Relaxed structures: P-6m2 ZrTe(10-11) on Fm-3m Cu(100)

4 cells of ZrTe(10-11) on 12 of Cu(100), with [1-210] along [011]; the film is strained by +0.0% and −0.5% in the plane and +0.2% along its normal. The learned potential PET-MAD placed the film on the substrate, for up to three pairs of terminations. DFT then relaxed up to 6 Å on each side of the interface, with the rest of the substrate held and the rest of the film rigid, and the same atoms of each slab alone.

The interface (84 Cu, 20 Te and 20 Zr atoms), relaxed in r2SCAN+rVV10:
124
Lattice="7.5718 0 0 0 10.0957 0 0 0 38.4" pbc="T T F"
Cu 0 2.523 7.583
Cu 2.524 2.523 7.583
Cu 5.048 2.523 7.583
Cu 0 5.047 7.583
Cu 2.524 5.047 7.583
Cu 5.048 5.047 7.583
Cu 0 7.571 7.583
Cu 2.524 7.571 7.583
Cu 5.048 7.571 7.583
Cu 0 10.095 7.583
Cu 2.524 10.095 7.583
Cu 5.048 10.095 7.583
Cu 1.261 1.261 9.302
Cu 3.785 1.261 9.302
Cu 6.309 1.261 9.302
Cu 1.261 3.784 9.302
Cu 3.785 3.784 9.302
Cu 6.309 3.784 9.302
Cu 1.261 6.308 9.302
Cu 3.785 6.308 9.302
Cu 6.309 6.308 9.302
Cu 1.261 8.832 9.302
Cu 3.785 8.832 9.302
Cu 6.309 8.832 9.302
Cu 0.001 0.001 11.079
Cu 2.525 0.001 11.079
Cu 5.048 0.001 11.079
Cu 0.001 2.525 11.079
Cu 2.525 2.525 11.079
Cu 5.048 2.525 11.079
Cu 0.001 5.049 11.079
Cu 2.525 5.049 11.079
Cu 5.048 5.049 11.079
Cu 0.001 7.573 11.079
Cu 2.525 7.573 11.079
Cu 5.048 7.573 11.079
Cu 1.262 1.262 12.833
Cu 3.786 1.262 12.833
Cu 6.31 1.262 12.833
Cu 1.262 3.786 12.833
Cu 3.786 3.786 12.833
Cu 6.31 3.786 12.833
Cu 1.262 6.31 12.833
Cu 3.786 6.31 12.833
Cu 6.31 6.31 12.833
Cu 1.262 8.834 12.833
Cu 3.786 8.834 12.833
Cu 6.31 8.834 12.833
Cu 0.002 2.526 14.609
Cu 2.533 2.534 14.613
Cu 5.054 2.515 14.628
Cu 0.009 5.038 14.618
Cu 2.53 5.036 14.622
Cu 5.052 5.046 14.621
Cu 2.518 7.562 14.628
Cu 5.039 7.582 14.613
Cu 7.57 7.574 14.609
Cu 2.52 10.094 14.621
Cu 5.042 10.084 14.622
Cu 7.562 10.085 14.618
Cu 6.311 1.224 16.411
Cu 1.254 1.299 16.36
Cu 3.791 1.267 16.401
Cu 1.295 3.78 16.442
Cu 3.784 3.774 16.41
Cu 6.346 3.758 16.38
Cu 1.261 6.272 16.411
Cu 3.781 6.314 16.402
Cu 6.317 6.347 16.361
Cu 1.225 8.806 16.38
Cu 3.788 8.822 16.409
Cu 6.277 8.829 16.442
Cu 2.474 0.004 18.024
Cu 5.097 5.052 18.027
Cu 5.103 2.517 18.144
Cu 7.561 5.026 18.141
Cu 2.47 7.565 18.142
Cu 0.009 10.074 18.144
Cu 0.008 2.52 18.186
Cu 7.564 7.568 18.188
Cu 2.573 2.547 18.258
Cu 2.576 5.022 18.257
Cu 4.999 7.594 18.257
Cu 4.993 10.07 18.257
Zr 1.043 3.925 20.41
Zr 4.526 3.998 20.38
Zr 3.03 9.048 20.38
Zr 6.518 8.972 20.41
Te 0.947 1.058 20.602
Te 6.61 6.104 20.6
Te 4.791 1.201 20.724
Te 2.769 6.251 20.725
Zr 2.827 1.875 22.778
Zr 6.666 1.863 22.808
Zr 0.892 6.912 22.807
Zr 4.732 6.923 22.778
Te 0.942 4.059 23.279
Te 4.735 4.051 23.262
Te 2.824 9.098 23.262
Te 6.616 9.107 23.279
Zr 2.833 4.804 25.336
Zr 6.619 4.804 25.336
Zr 0.94 9.852 25.336
Zr 4.726 9.852 25.336
Te 2.833 1.929 25.754
Te 6.619 1.929 25.754
Te 0.94 6.977 25.754
Te 4.726 6.977 25.754
Zr 0.941 2.661 27.915
Zr 4.726 2.661 27.915
Zr 2.833 7.709 27.915
Zr 6.619 7.709 27.915
Te 2.833 4.844 28.229
Te 6.619 4.844 28.229
Te 0.94 9.892 28.229
Te 4.726 9.892 28.229
Zr 2.832 0.759 30.153
Zr 6.618 0.759 30.153
Zr 0.939 5.807 30.153
Zr 4.725 5.807 30.153
Te 0.937 2.821 30.907
Te 4.723 2.821 30.907
Te 2.83 7.869 30.907
Te 6.616 7.869 30.907

The strained slab of P-6m2 ZrTe(10-11) alone (20 Te and 20 Zr atoms), relaxed in r2SCAN+rVV10:
40
Lattice="7.5718 0 0 0 10.0957 0 0 0 24" pbc="T T F"
Te 0.94 0.788 6.764
Te 4.726 0.788 6.764
Te 2.833 5.836 6.764
Te 6.619 5.836 6.764
Zr 0.94 3.632 6.959
Zr 4.726 3.632 6.959
Zr 2.833 8.68 6.959
Zr 6.619 8.68 6.959
Zr 2.833 1.829 9.02
Zr 6.619 1.829 9.02
Zr 0.94 6.877 9.02
Zr 4.726 6.877 9.02
Te 0.94 4.028 9.678
Te 4.726 4.028 9.678
Te 2.833 9.075 9.678
Te 6.619 9.075 9.678
Zr 2.833 4.775 11.695
Zr 6.619 4.775 11.695
Zr 0.94 9.823 11.695
Zr 4.726 9.823 11.695
Te 2.833 1.9 12.113
Te 6.619 1.9 12.113
Te 0.94 6.948 12.113
Te 4.726 6.948 12.113
Zr 0.941 2.633 14.274
Zr 4.727 2.633 14.274
Zr 2.834 7.68 14.274
Zr 6.62 7.68 14.274
Te 2.834 4.816 14.588
Te 6.62 4.816 14.588
Te 0.941 9.864 14.588
Te 4.727 9.864 14.588
Zr 2.833 0.73 16.512
Zr 6.619 0.73 16.512
Zr 0.94 5.778 16.512
Zr 4.726 5.778 16.512
Te 0.938 2.792 17.266
Te 4.724 2.792 17.266
Te 2.831 7.84 17.266
Te 6.617 7.84 17.266
